Relaxed surfaces of Sc3N2Hg2 (R-3m)

Miller indices refer to the conventional cell with roughly a = 3.2 Å, c = 36.7 Å. A slab's termination, or an adsorbate's site, needn't be the most stable one. Unless it was free, the lattice is the bulk crystal's, which may come from another functional.

A (10-17) slab (10 Hg, 10 N and 15 Sc atoms), relaxed in r2SCAN:
35
Lattice="3.2407 0 0 -1.6204 13.8486 0 0 0 30.436" pbc="T T F"
Sc 1.62 10.049 7.632
Hg 1.62 13.004 8.061
N 0 9.495 8.794
Sc 0 11.43 9.952
Sc 1.62 8.833 10.321
Hg 1.62 0.473 10.541
N 1.62 10.759 11.306
N 0 8.046 11.632
Hg 1.62 4.175 12.348
Sc 1.62 12.619 12.472
Sc 0 9.992 12.73
Sc 1.62 7.298 12.833
Hg 0 1.68 13.013
N 0 12.011 13.81
N 1.62 9.133 14.133
Hg 0 5.548 14.787
Sc 1.62 0.017 15.013
Sc 1.62 11.194 15.218
Sc 0 8.523 15.423
Hg 1.62 2.993 15.649
N 1.62 13.255 16.303
N 0 10.378 16.626
Hg 1.62 6.86 17.424
Sc 0 1.242 17.604
Sc 0 12.396 17.706
Sc 1.62 9.77 17.964
Hg 0 4.365 18.088
N 1.62 0.494 18.804
N 1.62 11.63 19.13
Hg 0 8.067 19.895
Sc 1.62 13.555 20.115
Sc 0 10.959 20.484
N 0 12.893 21.642
Hg 1.62 9.385 22.375
Sc 1.62 12.34 22.804

A (10-17) slab (16 Hg, 16 N and 24 Sc atoms), relaxed in r2SCAN:
56
Lattice="3.2407 0 0 -1.6204 13.8486 0 0 0 37.8548" pbc="T T F"
Sc 1.62 9.843 7.652
Hg 1.62 12.815 7.995
N 0 9.329 8.828
Sc 0 11.298 9.928
Hg 1.62 0.347 10.435
Sc 1.62 8.714 10.382
N 1.62 10.672 11.301
N 0 7.984 11.713
Hg 1.62 4.207 12.343
Sc 1.62 12.562 12.412
Sc 0 9.95 12.757
Hg 0 1.65 12.852
Sc 1.62 7.265 12.94
N 0 11.991 13.768
N 1.62 9.146 14.185
Sc 1.62 0.02 14.897
Hg 0 5.588 14.918
Sc 1.62 11.227 15.213
Hg 1.62 2.978 15.468
Sc 0 8.566 15.505
N 1.62 13.285 16.24
N 0 10.465 16.653
Sc 0 1.315 17.374
Hg 1.62 6.915 17.452
Sc 0 12.528 17.685
Hg 0 4.304 17.915
Sc 1.62 9.89 18.005
N 1.62 0.739 18.727
N 1.62 11.783 19.128
Sc 1.62 2.632 19.85
Hg 0 8.217 19.94
Sc 1.62 13.842 20.17
Hg 1.62 5.606 20.403
Sc 0 11.207 20.481
N 0 2.057 21.202
N 0 13.085 21.614
Sc 0 3.955 22.35
Hg 1.62 9.543 22.387
Sc 1.62 1.294 22.642
Hg 0 6.933 22.937
Sc 1.62 12.501 22.958
N 1.62 3.376 23.67
N 0 0.531 24.086
Sc 1.62 5.257 24.915
Hg 0 10.871 25.003
Sc 0 2.572 25.098
Sc 0 13.809 25.443
Hg 1.62 8.315 25.512
N 0 4.537 26.142
N 1.62 1.85 26.553
Hg 1.62 12.174 27.42
Sc 1.62 3.808 27.473
Sc 0 1.224 27.927
N 0 3.192 29.027
Hg 0 13.556 29.86
Sc 1.62 2.679 30.203

A (01-12) slab (8 Hg, 8 N and 12 Sc atoms), relaxed in r2SCAN:
28
Lattice="3.2407 0 0 0 12.7633 0 0 0 27.9825" pbc="T T F"
Sc 0 2.014 8.11
N 1.62 1.01 8.923
Hg 0 4.488 9.604
Hg 0 7.339 9.752
Sc 0 12.486 9.973
Sc 1.62 2.208 10.821
N 1.62 11.176 10.767
Sc 0 9.959 11.487
N 0 0.997 11.729
Hg 1.62 7.439 12.525
Hg 1.62 4.577 12.599
Sc 1.62 12.401 12.63
N 0 10.985 13.476
Sc 0 2.112 13.632
Sc 1.62 9.829 14.351
N 1.62 0.956 14.506
Hg 0 7.364 15.384
Sc 0 12.303 15.353
Hg 0 4.501 15.458
N 1.62 10.943 16.253
Sc 1.62 1.982 16.495
N 0 0.765 17.216
Sc 0 9.732 17.161
Sc 1.62 12.218 18.01
Hg 1.62 4.601 18.231
Hg 1.62 7.452 18.378
N 0 10.93 19.06
Sc 1.62 9.927 19.872

A (10-10) slab (22 Hg, 22 N and 33 Sc atoms), relaxed in r2SCAN with the first 35 atoms held:
77
Lattice="3.2407 0 0 0 36.6074 0 0 0 27.9972" pbc="T T F"
N 1.62 1.334 12.128
N 1.62 10.869 12.128
Sc 1.62 14.684 12.128
Hg 1.62 19.566 12.128
Sc 1.62 24.405 12.128
Hg 1.62 29.244 12.128
Sc 1.62 34.126 12.128
Sc 0 0 13.063
Hg 0 4.839 13.063
Sc 0 9.721 13.063
N 0 13.536 13.063
N 0 23.071 13.063
Sc 0 26.887 13.063
Hg 0 31.768 13.063
Sc 1.62 2.482 13.999
Hg 1.62 7.364 13.999
Sc 1.62 12.202 13.999
Hg 1.62 17.041 13.999
Sc 1.62 21.923 13.999
N 1.62 25.738 13.999
N 1.62 35.274 13.999
N 0 1.334 14.934
N 0 10.869 14.934
Sc 0 14.684 14.934
Hg 0 19.566 14.934
Sc 0 24.405 14.934
Hg 0 29.244 14.934
Sc 0 34.126 14.934
Sc 1.62 0 15.87
Hg 1.62 4.839 15.87
Sc 1.62 9.721 15.87
N 1.62 13.536 15.87
N 1.62 23.071 15.87
Sc 1.62 26.887 15.87
Hg 1.62 31.768 15.87
Sc 0 26.63 7.559
N 1.62 25.639 8.389
Sc 1.62 2.211 8.493
Hg 0 29.169 9.066
N 0 1.237 9.329
Sc 0 14.502 9.474
Sc 0 24.383 9.481
Hg 1.62 4.757 9.969
Hg 1.62 31.66 10.106
N 1.62 13.479 10.254
N 1.62 23.087 10.329
Sc 1.62 26.911 10.261
Sc 1.62 36.574 10.429
Hg 0 7.232 11.03
Hg 0 17.056 11.125
Sc 0 2.511 11.195
Sc 0 21.947 11.184
N 0 25.721 11.185
Sc 0 12.145 11.332
N 0 35.325 11.296
Sc 0 12.248 16.673
N 0 25.686 16.702
Hg 0 7.397 16.805
Sc 0 21.889 16.797
N 0 35.275 16.811
Sc 0 2.459 16.894
Hg 0 17.171 16.975
Sc 1.62 24.436 17.568
N 1.62 1.27 17.676
N 1.62 10.909 17.724
Sc 1.62 34.081 17.733
Hg 1.62 29.342 17.889
Hg 1.62 19.632 18.025
Sc 0 36.598 18.527
Sc 0 9.88 18.58
N 0 23.162 18.667
Hg 0 5.003 18.855
Hg 0 31.817 18.926
Sc 1.62 22.182 19.496
N 1.62 35.332 19.613
Hg 1.62 7.65 19.797
Sc 0 34.341 20.438

A (01-11) slab (22 Hg, 22 N and 33 Sc atoms), relaxed in r2SCAN with the first 35 atoms held:
77
Lattice="3.2407 0 0 -1.6204 36.7148 0 0 0 27.5794" pbc="T T F"
Hg 1.62 19.151 11.554
Sc 0 9.263 11.734
N 0 34.885 11.822
Sc 1.62 23.976 11.924
N 0 13.067 12.026
Sc 1.62 1.974 12.114
Hg 1.62 28.801 12.294
Hg 1.62 6.841 12.487
Sc 1.62 33.668 12.667
N 0 22.575 12.755
Sc 1.62 11.666 12.857
N 0 0.758 12.959
Sc 0 26.379 13.047
Hg 1.62 16.491 13.227
Hg 0 31.246 13.42
Sc 1.62 21.358 13.6
N 0 10.265 13.688
Sc 0 36.071 13.79
N 1.62 25.163 13.892
Sc 0 14.069 13.979
Hg 1.62 4.181 14.16
Hg 0 18.937 14.353
Sc 1.62 9.049 14.533
N 1.62 34.67 14.621
Sc 0 23.761 14.722
N 1.62 12.853 14.824
Sc 0 1.759 14.912
Hg 0 28.586 15.092
Hg 0 6.627 15.285
Sc 0 33.454 15.466
N 1.62 22.36 15.553
Sc 0 11.452 15.655
N 1.62 0.543 15.757
Sc 1.62 26.164 15.845
Hg 0 16.276 16.025
Sc 0 26.542 7.534
N 1.62 25.495 8.291
Sc 0 14.32 8.538
Hg 0 28.958 9.215
N 1.62 13.238 9.254
Sc 0 24.161 9.284
Sc 0 1.996 9.454
N 1.62 22.803 10.029
N 1.62 0.916 10.154
Sc 0 11.855 10.227
Sc 1.62 26.621 10.256
Hg 0 16.739 10.362
Hg 1.62 31.35 10.451
Sc 0 21.6 10.791
N 1.62 10.494 10.964
N 0 25.363 11.085
Sc 1.62 36.217 11.126
Sc 1.62 14.323 11.213
Hg 0 4.417 11.296
Hg 1.62 31.063 16.216
Sc 0 21.122 16.376
N 1.62 10.048 16.49
Sc 1.62 35.913 16.459
N 0 24.901 16.596
Sc 1.62 13.826 16.863
Hg 0 4.065 17.134
Hg 1.62 18.743 17.135
Sc 0 8.783 17.317
Sc 1.62 23.571 17.362
N 0 34.496 17.405
N 0 12.577 17.552
Hg 1.62 28.534 18.09
Sc 1.62 33.404 18.178
Sc 1.62 11.235 18.303
N 0 22.167 18.31
Hg 1.62 6.429 18.36
Hg 1.62 16.213 19.023
Sc 1.62 21.078 19.099
Hg 0 31.092 19.226
N 0 9.891 19.287
Sc 1.62 8.838 20.034
Hg 0 18.778 20.164
